Relaxed surfaces of Sc5Bi3 (P63/mcm)

Miller indices refer to the conventional cell with roughly a = 8.6 Å, c = 6.1 Å. A slab's termination, or an adsorbate's site, needn't be the most stable one. Unless it was free, the lattice is the bulk crystal's, which may come from another functional.

A (0001) slab (12 Bi and 20 Sc atoms, net moment 13.9 μB), relaxed in r2SCAN+rVV10:
32
Lattice="8.6091 0 0 -4.3045 7.4557 0 0 0 26.878" pbc="T T F"
Sc 4.305 2.485 7.528
Bi 1.66 2.96 8.637
Bi -2.571 4.538 8.637
Bi 0.911 7.414 8.637
Sc 2.02 0.011 9.201
Sc 7.589 1.744 9.201
Sc 3.304 5.701 9.201
Sc 0 4.97 10.248
Sc 4.305 2.485 10.419
Bi -1.67 2.93 11.934
Bi 2.602 4.544 11.934
Bi -0.932 7.437 11.934
Sc 6.525 0.01 11.963
Sc 1.051 1.8 11.963
Sc 5.338 5.645 11.963
Sc 0 4.97 13.416
Sc 4.305 2.485 13.462
Bi 5.236 0.019 14.944
Sc -1.033 1.81 14.915
Bi 1.703 2.912 14.944
Bi 5.975 4.525 14.944
Sc 3.253 5.656 14.915
Sc -2.22 7.445 14.915
Sc 0 4.97 16.459
Sc 4.305 2.485 16.63
Sc 1.001 1.755 17.677
Sc -3.285 5.712 17.677
Sc 2.284 7.445 17.677
Bi 3.394 0.042 18.241
Bi 6.876 2.918 18.241
Bi 2.644 4.496 18.241
Sc 0 4.97 19.35

A (0001) slab (12 Bi and 20 Sc atoms, net moment 13.5 μB), relaxed in r2SCAN+rVV10 with the first 16 atoms held:
32
Lattice="8.6091 0 0 -4.3045 7.4557 0 0 0 25.3807" pbc="T T F"
Sc 4.305 2.485 10.444
Sc 0 4.97 10.444
Bi 3.329 0 11.942
Sc 6.517 0 11.942
Sc 1.046 1.812 11.942
Bi -1.664 2.883 11.942
Bi 2.64 4.573 11.942
Sc -3.259 5.644 11.942
Sc 4.305 2.485 13.439
Sc 0 4.97 13.439
Sc 2.092 0 14.936
Bi 5.28 0 14.936
Sc -1.046 1.812 14.936
Bi 1.664 2.883 14.936
Bi -2.64 4.573 14.936
Sc 3.259 5.644 14.936
Sc 4.305 2.485 7.46
Sc 0 4.97 7.46
Bi 5.243 0 8.675
Bi 1.683 2.915 8.675
Bi -2.622 4.541 8.675
Sc 2.06 0 9.163
Sc -1.03 1.784 9.163
Sc 3.274 5.671 9.163
Sc 4.305 2.485 16.621
Sc 0 4.97 16.621
Sc 6.586 0 17.699
Sc 1.011 1.752 17.699
Sc -3.293 5.704 17.699
Bi 3.348 0 18.091
Bi -1.674 2.9 18.091
Bi 2.63 4.556 18.091

A (10-10) slab (12 Bi and 20 Sc atoms, net moment 9.6 μB), relaxed in r2SCAN+rVV10:
32
Lattice="5.989 0 0 0 8.6091 0 0 0 28.1211" pbc="T T F"
Bi 1.497 2.566 7.3
Bi 4.492 6.043 7.3
Sc 0 0 7.915
Sc 2.994 0 7.915
Sc 4.492 3.298 8.467
Sc 1.497 5.311 8.467
Bi 4.492 1.013 10.34
Sc 1.497 2.254 10.3
Sc 4.492 6.355 10.3
Bi 1.497 7.596 10.34
Sc 4.492 3.262 12.174
Sc 1.497 5.347 12.174
Sc 0 0 12.819
Sc 2.994 0 12.819
Bi 1.497 2.633 13.206
Bi 4.492 5.976 13.206
Bi 4.492 1.671 14.915
Bi 1.497 6.938 14.915
Sc 0 4.305 15.302
Sc 2.994 4.305 15.302
Sc 1.497 1.043 15.947
Sc 4.492 7.566 15.947
Sc 4.492 2.051 17.821
Bi 1.497 3.292 17.781
Bi 4.492 5.317 17.781
Sc 1.497 6.558 17.821
Sc 1.497 1.006 19.654
Sc 4.492 7.603 19.654
Sc 0 4.305 20.206
Sc 2.994 4.305 20.206
Bi 4.492 1.738 20.821
Bi 1.497 6.871 20.821

A (10-12) slab (24 Bi and 40 Sc atoms, net moment 28.9 μB), relaxed in r2SCAN+rVV10:
64
Lattice="8.6091 0 0 0 16.0691 0 0 0 25.385" pbc="T T F"
Bi 1.513 5.244 7.241
Bi 2.792 13.279 7.241
Bi 5.098 2.543 7.998
Sc 0.211 7.771 8.011
Bi 7.815 10.577 7.998
Sc 4.093 15.805 8.011
Sc 7.648 4.128 8.361
Sc 5.265 12.162 8.361
Sc 2.086 2.835 8.742
Sc 2.219 10.869 8.742
Sc 4.142 5.391 8.771
Sc 0.163 13.425 8.771
Bi 1.522 0.07 9.459
Sc 7.443 1.291 9.5
Bi 2.782 8.104 9.459
Sc 5.47 9.325 9.5
Bi 6.822 6.567 9.891
Bi 6.092 14.601 9.891
Sc 1.045 5.635 10.57
Sc 3.26 13.67 10.57
Sc 4.296 1.029 10.762
Sc 0.008 9.064 10.762
Bi 3.363 3.895 11.291
Bi 0.942 11.93 11.291
Sc 6.556 3.949 11.41
Sc 6.358 11.983 11.41
Sc 4.374 6.764 11.716
Sc 8.54 14.798 11.716
Sc 0.979 2.277 11.988
Sc 3.325 10.311 11.988
Bi 6.87 1.197 12.494
Bi 6.043 9.232 12.494
Bi 1.739 7.731 12.891
Bi 2.566 15.766 12.891
Sc 7.63 6.652 13.397
Sc 5.284 14.686 13.397
Sc 4.235 2.165 13.669
Sc 0.069 10.199 13.669
Sc 2.053 4.98 13.975
Sc 2.251 13.014 13.975
Bi 5.246 5.033 14.094
Bi 7.667 13.068 14.094
Sc 4.313 7.899 14.623
Sc 8.601 15.934 14.623
Sc 7.564 3.293 14.815
Sc 5.349 11.328 14.815
Bi 1.787 2.362 15.494
Bi 2.518 10.396 15.494
Bi 5.827 0.824 15.926
Sc 1.166 7.638 15.885
Bi 7.087 8.859 15.926
Sc 3.139 15.672 15.885
Sc 4.467 3.538 16.614
Sc 6.523 6.094 16.643
Sc 8.446 11.572 16.614
Sc 6.39 14.128 16.643
Sc 0.961 4.801 17.024
Sc 3.344 12.835 17.024
Sc 8.398 1.158 17.374
Bi 3.511 6.385 17.387
Sc 4.516 9.192 17.374
Bi 0.794 14.42 17.387
Bi 7.096 3.684 18.144
Bi 5.817 11.719 18.144

A (11-22) slab (30 Bi and 50 Sc atoms, net moment 27.8 μB), relaxed in r2SCAN+rVV10:
80
Lattice="10.4873 0 0 0 14.9113 0 0 0 26.0763" pbc="T T F"
Bi 6.854 0 7.316
Bi 6.245 4.565 7.646
Bi 6.245 10.346 7.646
Sc 1.89 1.881 7.85
Sc 1.89 13.03 7.85
Sc 8.425 2.484 8.017
Bi 0.245 4.498 7.981
Bi 0.245 10.413 7.981
Sc 8.425 12.427 8.017
Sc 3.268 4.779 8.096
Sc 3.268 10.132 8.096
Sc 6.279 7.456 8.33
Bi 10.258 0 8.607
Sc 0.45 7.456 8.671
Sc 5.12 1.794 8.822
Sc 5.12 13.117 8.822
Bi 3.402 7.456 9.522
Sc 8.625 5.584 9.896
Sc 8.625 9.327 9.896
Bi 2.924 2.93 10.43
Bi 2.924 11.981 10.43
Sc 7.661 0 10.522
Sc 10.363 2.503 10.459
Sc 5.101 5.031 10.544
Sc 5.101 9.88 10.544
Sc 10.363 12.409 10.459
Sc 2.567 0 10.562
Bi 7.316 2.884 10.835
Bi 7.316 12.028 10.835
Sc 1.635 5.695 11.25
Bi 6.778 7.456 11.296
Sc 1.635 9.216 11.25
Bi 10.415 0 12.272
Sc 5.136 1.805 12.457
Sc 5.136 13.106 12.457
Bi 9.847 4.561 12.703
Bi 9.847 10.35 12.703
Sc 1.597 2.462 13.038
Sc 6.84 4.955 13.038
Sc 9.546 7.456 12.955
Sc 6.84 9.956 13.038
Sc 1.597 12.449 13.038
Sc 4.135 7.456 13.122
Bi 3.833 4.561 13.374
Bi 3.833 10.35 13.374
Sc 8.545 1.805 13.62
Sc 8.545 13.106 13.62
Bi 3.265 0 13.805
Sc 1.558 5.695 14.826
Bi 6.902 7.456 14.78
Sc 1.558 9.216 14.826
Bi 6.365 2.884 15.241
Bi 6.365 12.028 15.241
Sc 0.626 0 15.514
Sc 8.579 5.031 15.533
Sc 8.579 9.88 15.533
Sc 6.02 0 15.555
Sc 3.318 2.503 15.617
Bi 0.27 2.93 15.646
Bi 0.27 11.981 15.646
Sc 3.318 12.409 15.617
Sc 5.055 5.584 16.181
Sc 5.055 9.327 16.181
Bi 10.279 7.456 16.554
Sc 8.56 1.794 17.255
Sc 8.56 13.117 17.255
Sc 2.743 7.456 17.405
Bi 3.422 0 17.47
Sc 7.401 7.456 17.746
Sc 10.412 4.779 17.98
Sc 10.412 10.132 17.98
Sc 5.255 2.484 18.059
Bi 2.949 4.498 18.096
Bi 2.949 10.413 18.096
Sc 5.255 12.427 18.059
Sc 1.303 1.881 18.226
Sc 1.303 13.03 18.226
Bi 7.436 4.565 18.431
Bi 7.436 10.346 18.431
Bi 6.827 0 18.76
